Relaxed structures from a DFT study of an O vacancy holding one H in amorphous In-Ga-Zn oxide (In:Ga:Zn = 1:1:2)

They can include metastable forms and reference structures, such as a clean host or a free molecule. Learned potentials proposed many of the starting structures, and made any amorphous part.

A periodic cell (Ga18HIn18O89Zn36, charge +1), relaxed in r2SCAN:
162
Lattice="12.8336 0 0 0 12.8336 0 0 0 12.8336" pbc="T T T"
Zn 4.832 7.806 0.037
O 8.068 5.958 0.109
O 2.977 7.084 0.101
O 7.852 9.359 0.091
Zn 5.746 12.373 0.115
O 11.446 5.355 0.173
Zn 11.864 1.744 0.475
O 7.633 12.742 0.687
Zn 8.115 7.623 1.036
Ga 8.336 1.702 1.101
O 3.627 2.098 1.123
O 0.642 6.912 1.133
O 12.521 12.788 1.109
Ga 2.082 1.104 1.322
O 10.164 1.448 1.332
O 0.835 2.503 1.271
O 10.118 7.85 1.264
O 1.681 10 1.326
Zn 3.085 11.257 1.309
O 9.957 10.715 1.384
Zn 7.954 10.855 1.411
O 5.595 4.575 1.502
O 4.891 11.541 1.607
Ga 2.333 6.456 1.723
O 5.274 7.701 1.891
In 11.572 6.526 1.996
Zn 4.127 3.546 2.249
In 10.799 12.464 2.218
Zn 10.427 9.251 2.59
O 2.585 4.871 2.661
O 7.902 2.206 2.807
Zn 0.756 3.67 2.781
In 6.257 5.992 2.827
O 2.466 0.092 2.87
O 7.883 7.223 2.895
Zn 1.111 9.019 2.925
O 7.098 10.532 3.109
O 12.178 5.02 3.248
O 2.555 7.621 3.171
O 12.087 8.471 3.194
Ga 5.381 11.134 3.329
Ga 4.358 8.18 3.385
O 9.226 12.444 3.617
Zn 1.039 12.02 3.715
Zn 6.55 2.946 3.884
O 12.077 12.544 3.882
O 4.66 2.785 4.021
O 4.207 9.863 4.026
Zn 3.768 0.913 4.149
O 9.427 9.408 4.281
Ga 8.434 10.96 4.308
O 4.83 6.648 4.39
In 9.068 1.52 4.454
O 7.023 4.85 4.489
Ga 8.444 7.838 4.513
O 1.077 10.244 4.484
O 5.27 12.494 4.549
In 2.912 5.768 4.62
O 0.799 3.359 4.705
O 9.763 6.565 4.927
Zn 11.95 9.521 4.854
Ga 12.59 4.855 5.049
Ga 8.795 5.03 5.236
O 9.3 3.332 5.394
O 1.064 6.171 5.409
Zn 2.763 9.999 5.443
O 7.18 1.556 5.577
O 7.058 7.854 5.698
Ga 11.687 12.611 5.673
O 3.109 1.435 5.885
O 7.73 11.376 5.958
Ga 6.454 12.756 5.956
O 10.289 0.871 6.05
Zn 1.315 2.123 6.082
O 11.119 10.88 6.074
In 4.446 2.904 6.269
O 3.776 4.94 6.292
In 6.103 5.909 6.306
O 12.118 8.233 6.341
O 0.438 0.354 6.435
O 2.744 8.222 6.422
O 11.584 4.956 6.561
Zn 10.744 6.774 6.641
Ga 0.991 7.554 6.618
O 2.927 11.479 6.693
Zn 7.881 2.932 6.857
O 8.15 5.437 6.944
Zn 7.04 9.28 6.99
O 6.133 3.761 7.129
Zn 9.382 11.274 7.167
O 5.171 9.682 7.368
Zn 11.846 9.822 7.557
Ga 1.44 12.156 7.603
O 5.709 12.601 7.64
O 1.357 3.325 7.733
Ga 4.121 8.202 7.728
Ga 4.385 11.308 7.736
O 8.737 9.578 7.773
Zn 10.317 1.483 7.894
Zn 12.338 3.832 7.907
Zn 2.816 4.649 7.952
O 5.31 6.839 8.03
O 0.683 10.596 8.114
O 3.942 2.96 8.427
O 0.723 7.121 8.366
O 8.982 2.872 8.456
O 10.12 6.782 8.514
O 10.204 12.406 8.458
In 8.929 5.042 8.827
O 11.744 2.27 8.954
Zn 2.304 2.24 9.108
O 1.694 0.351 9.165
In 5.711 3.535 9.279
O 3.286 8.445 9.37
O 11.468 9.224 9.353
In 9.265 8.71 9.529
Ga 2.012 7.187 9.646
O 4.063 11.555 9.553
O 12.393 4.996 9.721
O 2.752 5.515 9.665
O 6.744 1.776 9.75
H 0.529 4.993 9.78
In 11.827 7.148 9.759
In 5.819 12.795 9.829
O 7.082 5.003 9.903
Zn 6.122 6.796 9.891
Zn 0.256 10.31 9.956
Zn 0.015 1.048 10.05
O 7.235 8.412 10.126
Ga 10.511 12.067 10.199
In 8.561 2.394 10.591
Zn 11.414 3.462 10.59
Zn 3.606 9.951 10.606
O 9.703 4.276 10.704
O 12.295 12.081 10.72
Zn 2.834 0.053 10.896
O 9.572 10.641 10.981
O 9.605 0.646 11.072
O 2.456 2.106 11.063
O 0.761 7.167 11.061
O 10.172 7.556 11.147
O 6.793 11.441 11.107
O 1.747 10.155 11.234
O 4.957 3.733 11.354
Ga 6.714 9.595 11.428
O 4.73 0.411 11.594
O 12.523 2.317 11.608
In 3.404 5.217 11.649
O 5.254 6.356 11.618
Zn 8.448 12.141 11.831
O 4.943 9.459 11.901
Zn 4.19 2.174 12.124
Zn 9.782 5.755 12.12
Zn 1.357 3.255 12.186
In 6.589 4.669 12.403
Zn 0.39 5.573 12.375
O 7.757 2.771 12.535
In 10.245 9.265 12.48
O 12.264 9.602 12.494
In 1.26 8.544 12.62
In 0.411 11.426 12.631
O 2.215 12.578 12.83

A periodic cell (Ga18HIn18O89Zn36, charge +1), relaxed in HSE06:
162
Lattice="12.8336 0 0 0 12.8336 0 0 0 12.8336" pbc="T T T"
Zn 4.819 7.804 0.03
O 2.203 12.589 0.005
O 8.066 5.947 0.086
O 2.962 7.091 0.091
O 7.856 9.354 0.089
Zn 5.744 12.399 0.146
O 11.457 5.365 0.174
Zn 11.87 1.728 0.472
O 7.633 12.737 0.684
Zn 8.133 7.604 1.027
Ga 8.338 1.699 1.105
O 3.626 2.118 1.113
O 0.646 6.932 1.129
O 12.496 12.768 1.1
Ga 2.099 1.114 1.33
O 10.16 1.433 1.321
O 0.837 2.492 1.273
O 10.129 7.848 1.259
O 1.68 9.999 1.316
Zn 3.072 11.272 1.31
O 9.959 10.711 1.392
Zn 7.958 10.842 1.414
O 5.627 4.573 1.537
O 4.879 11.548 1.623
Ga 2.334 6.466 1.716
O 5.254 7.692 1.89
In 11.585 6.535 1.98
In 10.788 12.463 2.216
Zn 4.132 3.554 2.253
Zn 10.415 9.241 2.598
O 2.591 4.889 2.662
O 7.908 2.187 2.812
Zn 0.742 3.677 2.773
In 6.246 6.013 2.845
O 2.464 0.113 2.88
O 7.867 7.235 2.893
Zn 1.107 9.026 2.917
O 7.094 10.552 3.113
O 12.182 5.045 3.241
O 2.552 7.625 3.164
O 12.084 8.482 3.192
Ga 5.379 11.137 3.338
Ga 4.348 8.185 3.377
O 9.233 12.445 3.627
Zn 1.035 12.037 3.726
Zn 6.569 2.97 3.875
O 12.062 12.516 3.874
O 4.679 2.789 4.02
O 4.213 9.861 4.027
Zn 3.79 0.918 4.16
O 9.403 9.407 4.277
Ga 8.43 10.966 4.308
O 4.823 6.663 4.388
In 9.056 1.507 4.468
O 7.018 4.872 4.495
Ga 8.435 7.836 4.512
O 1.093 10.25 4.477
In 2.919 5.785 4.612
O 5.275 12.485 4.568
O 0.762 3.341 4.689
O 9.746 6.566 4.936
Zn 11.982 9.524 4.86
Ga 12.595 4.855 5.037
Ga 8.79 5.031 5.235
O 9.277 3.331 5.369
O 1.079 6.159 5.409
Zn 2.769 10 5.452
O 7.188 1.54 5.592
O 7.065 7.837 5.711
Ga 11.68 12.607 5.664
O 3.124 1.461 5.886
O 10.308 0.889 6.043
O 7.738 11.379 5.959
Ga 6.457 12.748 5.973
Zn 1.318 2.12 6.067
O 11.121 10.877 6.079
In 4.442 2.934 6.257
O 3.765 4.947 6.277
In 6.122 5.909 6.325
O 12.132 8.226 6.339
O 0.451 0.332 6.399
O 2.737 8.222 6.434
O 11.595 4.956 6.548
Zn 10.747 6.764 6.643
Ga 0.995 7.536 6.619
O 2.931 11.474 6.713
Zn 7.876 2.942 6.851
O 8.156 5.414 6.95
Zn 7.035 9.259 7.008
O 6.123 3.768 7.121
Zn 9.382 11.255 7.176
O 5.165 9.68 7.388
Zn 11.865 9.812 7.554
Ga 1.436 12.157 7.598
O 1.364 3.32 7.721
Ga 4.117 8.199 7.731
O 5.719 12.583 7.657
O 8.725 9.571 7.8
Ga 4.386 11.307 7.753
Zn 10.304 1.475 7.901
Zn 12.355 3.841 7.904
Zn 2.813 4.65 7.949
O 5.312 6.845 8.025
O 0.677 10.611 8.127
O 3.954 2.985 8.422
O 0.717 7.114 8.364
O 8.962 2.865 8.464
O 10.117 6.761 8.525
O 10.194 12.4 8.464
In 8.924 5.027 8.831
O 11.743 2.275 8.939
Zn 2.328 2.226 9.082
O 1.682 0.359 9.151
In 5.718 3.529 9.277
O 11.464 9.212 9.346
O 3.275 8.441 9.365
In 9.27 8.701 9.538
Ga 2.002 7.189 9.645
O 4.062 11.565 9.565
O 12.396 5.005 9.728
O 2.748 5.526 9.663
O 6.727 1.774 9.765
H 0.528 5.003 9.792
In 11.821 7.15 9.754
In 5.823 12.786 9.841
O 7.078 4.997 9.876
Zn 6.133 6.789 9.902
Zn 0.005 1.047 10.043
Zn 0.242 10.32 9.964
O 7.252 8.401 10.138
Ga 10.5 12.069 10.202
In 8.542 2.392 10.596
Zn 11.415 3.457 10.569
Zn 3.605 9.945 10.601
O 9.695 4.255 10.698
O 12.282 12.085 10.726
Zn 2.837 0.059 10.898
O 2.469 2.097 11.045
O 9.585 10.639 10.993
O 9.582 0.648 11.054
O 0.752 7.19 11.052
O 10.183 7.565 11.147
O 6.806 11.43 11.08
O 1.745 10.162 11.24
O 4.967 3.741 11.357
Ga 6.725 9.594 11.425
O 4.742 0.406 11.602
O 12.518 2.316 11.602
In 3.407 5.217 11.633
O 5.251 6.34 11.627
Zn 8.443 12.135 11.828
O 4.956 9.447 11.883
Zn 4.194 2.175 12.11
Zn 9.788 5.741 12.114
Zn 1.362 3.223 12.184
In 6.579 4.66 12.434
Zn 0.395 5.606 12.364
O 7.752 2.768 12.541
In 10.256 9.266 12.484
O 12.267 9.613 12.488
In 1.255 8.557 12.615
In 0.409 11.429 12.632

A periodic cell (Ga18HIn18O89Zn36, charge +1), relaxed in r2SCAN:
162
Lattice="12.8336 0 0 0 12.8336 0 0 0 12.8336" pbc="T T T"
O 3.061 6.383 0.032
Zn 5.701 12.322 0.023
O 2.131 0.007 0.051
O 7.862 9.357 0.085
O 11.419 5.324 0.245
O 8.12 5.918 0.204
Zn 11.748 1.742 0.536
O 7.583 12.702 0.659
O 3.521 2.275 1.033
O 0.644 7.014 0.986
Zn 8.181 7.634 1.012
Ga 8.316 1.613 1.108
O 10.19 7.865 1.232
O 0.634 2.607 1.253
O 1.659 10.05 1.31
Zn 3.016 11.421 1.309
O 12.498 12.818 1.26
O 10.116 1.379 1.412
O 9.963 10.706 1.387
Zn 7.94 10.846 1.417
O 4.883 11.495 1.519
Ga 2.054 1.301 1.642
O 5.752 4.43 1.719
Ga 2.235 6.326 1.66
O 5.215 7.694 1.797
In 11.63 6.52 2.025
Zn 4.033 3.571 2.324
In 10.789 12.429 2.326
Zn 10.412 9.233 2.6
O 7.857 2.143 2.794
O 2.521 4.854 2.75
In 6.253 6.112 2.83
O 7.862 7.362 2.876
Zn 1.109 9.016 2.909
O 2.561 12.69 2.851
Zn 0.786 3.537 3
O 2.519 7.604 3.022
O 7.054 10.549 3.104
H 2.095 2.169 3.177
O 12.087 8.476 3.199
O 12.232 5.056 3.314
Ga 4.29 8.229 3.268
Ga 5.33 11.179 3.277
Zn 6.503 3.182 3.526
Zn 1.027 11.982 3.682
O 9.194 12.425 3.653
O 4.139 9.895 3.944
O 4.703 2.772 4.026
O 12.112 12.556 3.971
Zn 3.691 0.935 4.186
O 4.816 6.764 4.343
O 9.445 9.433 4.298
Ga 8.384 10.943 4.315
O 7.047 4.935 4.448
In 9.005 1.515 4.464
Ga 8.468 7.855 4.517
O 1.061 10.212 4.481
In 2.934 5.869 4.63
O 5.223 12.493 4.552
O 0.489 3.259 4.899
O 9.798 6.577 4.878
Zn 11.948 9.553 4.868
Ga 12.509 4.869 5.151
Ga 8.816 5.038 5.192
O 9.336 3.346 5.343
O 1.071 6.136 5.418
Zn 2.757 10.023 5.423
O 7.231 1.49 5.669
O 7.109 7.862 5.719
Ga 11.729 12.667 5.758
O 3.093 1.494 5.935
Ga 6.435 12.733 5.948
O 7.696 11.331 5.972
O 10.278 0.882 6.054
O 11.163 10.918 6.124
Zn 1.307 2.186 6.228
In 4.525 2.901 6.226
O 3.874 4.962 6.235
In 6.161 5.912 6.314
O 2.741 8.198 6.347
O 12.14 8.282 6.367
Zn 10.707 6.851 6.623
Ga 0.987 7.536 6.593
O 0.4 0.434 6.664
O 11.617 5.09 6.738
O 2.863 11.498 6.712
Zn 7.934 2.916 6.824
O 8.209 5.446 6.901
Zn 7.069 9.348 6.949
O 6.194 3.76 7.093
O 5.158 9.678 7.243
Zn 9.41 11.347 7.176
Ga 4.138 8.19 7.647
Zn 11.945 9.899 7.583
O 5.666 12.581 7.624
Ga 4.367 11.274 7.678
Ga 1.475 12.231 7.744
Zn 10.413 1.6 7.848
O 1.448 3.431 7.835
O 8.721 9.68 7.819
Zn 2.956 4.677 7.917
O 5.355 6.874 8
Zn 12.557 4.183 8.189
O 0.741 7.013 8.322
O 0.707 10.7 8.304
O 8.999 2.883 8.452
O 4.035 2.96 8.467
O 10.057 6.856 8.49
O 10.244 12.501 8.462
In 9.001 5.03 8.781
O 11.798 2.437 8.927
In 5.868 3.449 9.232
O 3.214 8.505 9.224
Zn 2.373 2.39 9.251
O 11.476 9.219 9.329
O 1.789 0.496 9.354
In 9.271 8.739 9.528
O 4.082 11.453 9.506
O 3.018 5.651 9.561
In 11.827 7.147 9.635
Ga 2.039 7.166 9.59
O 6.83 1.661 9.736
O 7.145 4.999 9.773
Zn 6.23 6.757 9.832
In 5.781 12.756 9.788
Zn 12.763 1.09 9.942
O 12.441 5.164 10.119
O 7.258 8.406 10.134
Zn 0.161 10.323 10.108
Ga 10.483 12.109 10.199
Zn 3.656 9.833 10.54
In 8.61 2.378 10.59
Zn 11.438 3.549 10.608
O 9.672 4.277 10.723
O 12.267 12.17 10.718
Zn 2.79 12.441 10.919
O 0.881 7.425 11.022
O 9.559 10.65 10.952
O 9.569 0.618 11.131
O 2.557 3.166 11.126
O 10.225 7.571 11.159
O 6.676 11.39 11.159
O 1.877 10.456 11.261
O 5.234 3.551 11.379
In 3.707 5.018 11.38
O 4.58 0.369 11.507
Ga 6.673 9.518 11.463
O 12.388 2.2 11.599
O 5.456 6.24 11.591
Zn 8.384 12.092 11.799
O 4.894 9.257 11.869
Zn 12.829 5.895 12
Zn 4.148 2.122 12.094
Zn 9.783 5.765 12.106
Zn 1.18 2.948 12.312
O 12.286 9.793 12.255
In 6.691 4.566 12.548
In 10.273 9.299 12.465
O 7.834 2.727 12.556
In 1.225 8.726 12.603
In 0.383 11.643 12.641
Zn 4.747 7.572 12.796

A periodic cell (Ga18HIn18O89Zn36, charge +1), relaxed in HSE06:
162
Lattice="12.8336 0 0 0 12.8336 0 0 0 12.8336" pbc="T T T"
O 2.116 0.016 0.043
O 3.064 6.337 0.027
Zn 5.7 12.326 0.033
O 7.862 9.351 0.084
O 8.116 5.909 0.186
O 11.426 5.342 0.25
Zn 11.76 1.732 0.55
O 7.583 12.699 0.657
O 3.55 2.277 1.022
O 0.656 7.029 0.979
Zn 8.192 7.616 1.012
Ga 8.315 1.609 1.115
O 10.197 7.864 1.227
O 12.461 12.79 1.243
O 0.662 2.574 1.265
O 1.654 10.05 1.299
Zn 2.998 11.434 1.308
O 10.112 1.372 1.406
O 9.953 10.701 1.396
Zn 7.935 10.836 1.419
O 4.866 11.511 1.529
Ga 2.095 1.313 1.647
Ga 2.245 6.334 1.651
O 5.768 4.443 1.751
O 5.194 7.688 1.794
In 11.647 6.534 2.013
Zn 4.029 3.564 2.342
In 10.767 12.427 2.32
Zn 10.398 9.224 2.604
O 7.856 2.125 2.801
O 2.533 4.874 2.753
O 2.543 12.71 2.849
In 6.23 6.138 2.852
O 7.844 7.367 2.875
Zn 1.105 9.021 2.9
Zn 0.798 3.55 2.989
O 2.513 7.612 3.008
O 7.044 10.565 3.105
H 2.189 2.211 3.18
O 12.083 8.486 3.192
O 12.246 5.084 3.306
Ga 4.272 8.241 3.256
Ga 5.323 11.187 3.28
Zn 6.525 3.225 3.49
Zn 1.012 11.983 3.67
O 9.194 12.422 3.665
O 4.139 9.899 3.941
O 4.739 2.78 4.031
O 12.089 12.526 3.959
Zn 3.713 0.951 4.192
O 4.796 6.787 4.334
O 9.419 9.428 4.291
Ga 8.375 10.943 4.313
In 8.989 1.5 4.477
O 7.04 4.966 4.456
Ga 8.456 7.848 4.515
O 1.073 10.215 4.473
In 2.942 5.876 4.625
O 5.227 12.489 4.566
O 0.49 3.261 4.88
O 9.781 6.577 4.884
Zn 11.975 9.552 4.871
Ga 12.529 4.874 5.136
Ga 8.81 5.039 5.188
O 9.305 3.344 5.314
O 1.093 6.135 5.421
Zn 2.759 10.028 5.433
O 7.257 1.45 5.707
O 7.113 7.843 5.731
Ga 11.724 12.664 5.747
O 3.111 1.52 5.935
O 10.302 0.906 6.042
O 7.691 11.312 5.972
Ga 6.434 12.713 5.967
O 11.164 10.917 6.126
Zn 1.312 2.189 6.213
In 4.526 2.931 6.209
O 3.873 4.971 6.224
In 6.187 5.907 6.344
O 2.734 8.209 6.369
O 12.153 8.276 6.365
O 0.411 0.423 6.632
Zn 10.709 6.838 6.624
Ga 0.992 7.525 6.601
O 11.638 5.091 6.717
O 2.87 11.497 6.734
Zn 7.934 2.92 6.817
O 8.223 5.424 6.905
Zn 7.066 9.338 6.952
O 6.191 3.759 7.084
Zn 9.411 11.322 7.182
O 5.153 9.672 7.267
Zn 11.958 9.891 7.579
O 5.677 12.554 7.647
Ga 4.134 8.185 7.656
Ga 4.367 11.264 7.701
Ga 1.472 12.239 7.736
O 1.455 3.432 7.827
O 8.713 9.668 7.84
Zn 10.398 1.593 7.854
Zn 2.963 4.682 7.916
O 5.349 6.869 7.999
Zn 12.562 4.177 8.178
O 0.736 7.019 8.329
O 0.696 10.721 8.305
O 8.984 2.877 8.462
O 4.049 2.987 8.464
O 10.057 6.835 8.498
O 10.231 12.494 8.461
In 8.999 5.016 8.786
O 11.795 2.442 8.925
Zn 2.392 2.395 9.237
In 5.88 3.444 9.222
O 3.213 8.489 9.234
O 1.782 0.508 9.346
O 11.473 9.21 9.323
In 9.274 8.73 9.534
O 4.082 11.453 9.523
O 2.997 5.649 9.572
In 11.819 7.15 9.63
Ga 2.028 7.165 9.6
O 7.14 4.997 9.734
O 6.813 1.659 9.751
Zn 6.241 6.754 9.842
In 5.785 12.747 9.799
Zn 12.754 1.093 9.942
O 12.428 5.18 10.122
O 7.272 8.402 10.144
Zn 0.148 10.335 10.103
Ga 10.467 12.111 10.196
Zn 3.646 9.826 10.544
In 8.589 2.379 10.599
Zn 11.442 3.554 10.601
O 9.662 4.258 10.721
O 12.25 12.177 10.715
Zn 2.79 12.446 10.911
O 0.874 7.446 11.025
O 9.562 10.65 10.958
O 9.544 0.62 11.109
O 2.576 3.159 11.126
O 10.23 7.584 11.158
O 6.675 11.384 11.158
O 1.861 10.458 11.265
O 5.253 3.564 11.378
In 3.72 5.009 11.365
O 4.585 0.367 11.505
Ga 6.676 9.514 11.464
O 12.387 2.206 11.605
O 5.461 6.223 11.595
Zn 8.381 12.087 11.8
O 4.901 9.239 11.857
Zn 12.824 5.917 11.993
Zn 4.172 2.128 12.079
Zn 9.786 5.754 12.104
Zn 1.203 2.879 12.305
O 12.265 9.816 12.264
In 10.264 9.302 12.469
O 7.826 2.726 12.567
In 6.684 4.559 12.581
In 1.182 8.749 12.602
In 0.375 11.658 12.626
Zn 4.739 7.557 12.788
